Relaxed surfaces of Y3AlO6 (Cmc21)

Miller indices refer to the conventional cell with roughly a = 8.8 Å, b = 11.0 Å, c = 5.4 Å. A slab's termination, or an adsorbate's site, needn't be the most stable one. Unless it was free, the lattice is the bulk crystal's, which may come from another functional.

A (221) slab (8 Al, 48 O and 24 Y atoms), relaxed in r2SCAN with the first 35 atoms held:
80
Lattice="7.0688 0 0 1.569 12.7353 0 0 0 26.3107" pbc="T T F"
O 7.424 10.172 11.02
Al 5.998 11.229 11
O 0.747 0.361 11.142
Y 4.464 5.053 11.066
Y 6.294 8.094 11.287
Y 6.177 1.867 11.512
O 4.709 10.109 11.502
Y 2.344 10.993 11.73
O 4.595 0.04 11.838
Y 0.891 4.888 11.765
Al 2.64 7.528 11.805
Y 2.605 1.299 11.951
O 4.171 3.081 12.144
O 6.05 6.061 12.179
O 1.019 2.73 12.408
O 2.897 5.966 12.608
O 2.474 8.93 12.865
O 6.322 8.43 13.446
O 3.929 12.023 13.475
O 8.283 11.611 13.732
O 5.855 1.939 13.918
Al 4.429 2.997 13.898
O 0.747 4.864 14.04
Y 4.464 9.555 13.964
Y 6.294 12.597 14.185
O 3.14 1.876 14.4
Y 6.177 6.369 14.41
Y 0.775 2.76 14.628
O 4.595 4.543 14.736
Y 7.96 9.39 14.663
Al 2.64 12.03 14.703
Y 2.605 5.802 14.849
O 4.171 7.584 15.042
O 6.05 10.564 15.077
O 1.019 7.232 15.306
O 7.904 12.069 7.679
O 4.228 2.787 7.783
O 1.156 2.601 7.968
O 7.462 5.785 7.954
O 2.428 8.58 8.177
Y 4.587 0.558 8.284
Y 6.295 3.614 8.337
Al 6.096 6.734 8.293
O 4.69 5.811 8.531
Al 2.716 2.96 8.732
O 6.17 8.394 8.746
Y 7.866 10.128 8.651
Y 2.368 6.49 8.804
Y 0.843 0.453 8.927
Y 4.144 9.471 9.241
O 5.695 11.259 9.212
O 6.085 1.528 9.322
O 2.638 10.973 9.496
O 2.874 1.358 9.591
O 2.571 4.413 9.796
O 6.32 3.975 10.425
O 3.952 7.567 10.571
O 1.247 7.114 10.717
O 2.864 10.439 15.415
O 0.901 0.682 15.721
O 4.766 0.22 16.266
O 2.317 3.828 16.279
O 6.655 3.394 16.442
O 5.822 6.49 16.773
Al 4.387 7.549 16.822
Y 2.875 1.281 17.1
Y 4.709 4.376 17.072
O 3.093 6.387 17.136
O 7.879 9.292 17.062
Y 6.173 10.906 17.33
Y 6.36 1.205 17.532
Al 1.005 3.765 17.539
Y 7.923 7.037 17.488
O 4.461 9.102 17.594
Y 2.678 10.564 17.662
O 4.294 11.971 17.86
O 4.535 2.452 17.952
O 1.186 2.158 18.22
O 8.018 11.843 18.187
O 0.642 5.173 18.424
